Relaxed structures: La0.5Y0.5ScO3/NaNbO3 on NaNbO3(001)

Each layer is strained to the substrate's lattice, and an alloy is one ordered cell. In a superlattice, the layers' middles were held while the interfaces relaxed.

Bulk La0.5Y0.5ScO3, strained in its (001) plane, started from a⁻a⁻c⁺ tilts (La0.5Y0.5ScO3), relaxed in r2SCAN:
{"group": "P2_1/m", "cell": {"a": 5.492, "b": 8.24, "c": 5.492, "beta": 90.0}, "sites": [["La", "2e", 0.4888, 0.25, 0.0443], ["O", "2e", 0.0925, 0.75, 0.0504], ["O", "2e", 0.3775, 0.75, 0.5219], ["O", "4f", 0.1952, 0.0669, 0.3055], ["O", "4f", 0.2996, 0.0548, 0.7988], ["Sc", "2a", 0, 0, 0], ["Sc", "2d", 0.5, 0, 0.5], ["Y", "2e", 0.0204, 0.25, 0.5496]]}

Bulk La0.5Y0.5ScO3, strained in its (001) plane, started from a⁻a⁻c⁻ tilts (La0.5Y0.5ScO3), relaxed in r2SCAN:
{"group": "Pmma", "cell": {"a": 8.311, "b": 5.492, "c": 5.492}, "sites": [["La", "2e", 0.25, 0, 0.5162], ["O", "2e", 0.25, 0, 0.101], ["O", "2f", 0.25, 0.5, 0.3691], ["O", "8l", 0.071, 0.2553, 0.7541], ["Sc", "2a", 0, 0, 0], ["Sc", "2d", 0, 0.5, 0.5], ["Y", "2f", 0.25, 0.5, 0.9666]]}

A superlattice of the two layers (5 La, 13 Na, 13 Nb, 72 O, 11 Sc and 6 Y atoms), relaxed in r2SCAN:
120
Lattice="5.492 0 0 0 5.492 0 0 0 47.939" pbc="T T T"
Sc 0.005 5.486 0.015
O 3.889 1.295 0.529
O 4.326 3.885 0.594
O 0.465 0.267 2.087
Y 5.393 2.484 2.058
O 2.121 2.873 2.062
La 2.786 5.297 2.096
O 4.432 3.825 3.583
O 3.851 1.126 3.706
Sc 5.487 0.012 4.137
Sc 2.767 2.769 4.142
O 1.666 4.419 4.55
O 1.077 1.701 4.665
La 2.686 0.253 6.187
O 3.419 2.639 6.187
Y 0.113 3.022 6.187
O 4.989 5.219 6.186
O 1.072 1.678 7.689
O 1.645 4.387 7.789
Sc 0 0 8.24
Sc 2.746 2.746 8.24
O 3.847 1.105 8.691
O 4.42 3.814 8.791
O 0.508 0.277 10.3
Y 5.38 2.474 10.3
O 2.073 2.866 10.3
La 2.807 5.249 10.3
O 4.42 3.814 11.808
O 3.847 1.105 11.908
Sc 0 0 12.36
Sc 2.746 2.746 12.36
O 1.645 4.387 12.811
O 1.072 1.678 12.911
La 2.685 0.243 14.419
O 3.419 2.626 14.419
Y 0.112 3.018 14.419
O 4.984 5.215 14.419
O 1.074 1.669 15.925
O 1.629 4.376 16.017
Sc 5.488 0.001 16.494
Sc 2.736 2.748 16.499
O 3.833 1.099 16.935
O 4.401 3.822 17.092
O 0.51 0.268 18.555
Y 5.354 2.48 18.618
O 2.062 2.883 18.564
La 2.809 5.262 18.57
O 3.882 1.176 20.069
O 4.411 3.82 20.205
Sc 0.01 0.038 20.603
Sc 2.687 2.737 20.612
O 0.996 1.726 21.076
O 1.56 4.348 21.136
Na 2.645 0.249 22.549
Y 0.093 3.099 22.473
O 3.336 2.585 22.724
O 4.956 5.312 22.733
O 1.045 1.635 24.169
O 1.538 4.259 24.192
Nb 5.396 0.134 24.574
Nb 2.794 2.843 24.564
O 4.376 3.83 24.905
O 3.804 1.083 24.964
O 0.404 0.099 26.518
O 2.349 2.855 26.528
Na 5.486 2.603 26.607
Na 2.745 5.317 26.635
O 3.902 1.194 28.2
O 4.337 3.942 28.196
Nb 2.719 2.65 28.47
Nb 0.028 5.398 28.472
O 1.128 1.643 28.741
O 1.617 4.39 28.747
O 3.111 2.689 30.426
O 5.128 5.435 30.423
Na 2.755 0.091 30.464
Na 5.485 2.838 30.462
O 1.157 1.586 32.108
O 1.589 4.332 32.108
Nb 0 0 32.382
Nb 2.746 2.746 32.382
O 3.903 1.16 32.657
O 4.335 3.906 32.657
O 0.379 0.079 34.327
Na 5.474 2.608 34.327
O 2.367 2.825 34.327
Na 2.764 5.354 34.327
O 3.903 1.16 35.997
O 4.335 3.906 35.997
Nb 0 0 36.271
Nb 2.746 2.746 36.271
O 1.157 1.586 36.546
O 1.589 4.332 36.546
Na 2.728 0.138 38.216
O 3.125 2.667 38.216
Na 0.018 2.884 38.216
O 5.113 5.413 38.216
O 1.16 1.589 39.876
O 1.62 4.346 39.882
Nb 2.628 2.756 40.109
Nb 5.373 5.453 40.217
O 3.895 1.142 40.44
O 4.359 3.862 40.434
O 0.381 0.075 42.088
Na 5.389 2.525 42.092
O 2.352 2.808 42.105
Na 2.676 5.378 42.094
O 3.901 1.133 43.757
O 4.362 3.834 43.757
Nb 2.622 2.747 44.012
Nb 5.353 5.435 44.082
O 1.179 1.554 44.336
O 1.619 4.322 44.322
Na 2.682 0.165 45.928
Na 5.445 2.833 45.926
O 5.074 5.362 45.949
O 3.142 2.633 46.026
O 1.072 1.797 47.753
O 1.805 4.496 47.76
Nb 2.68 2.779 47.877
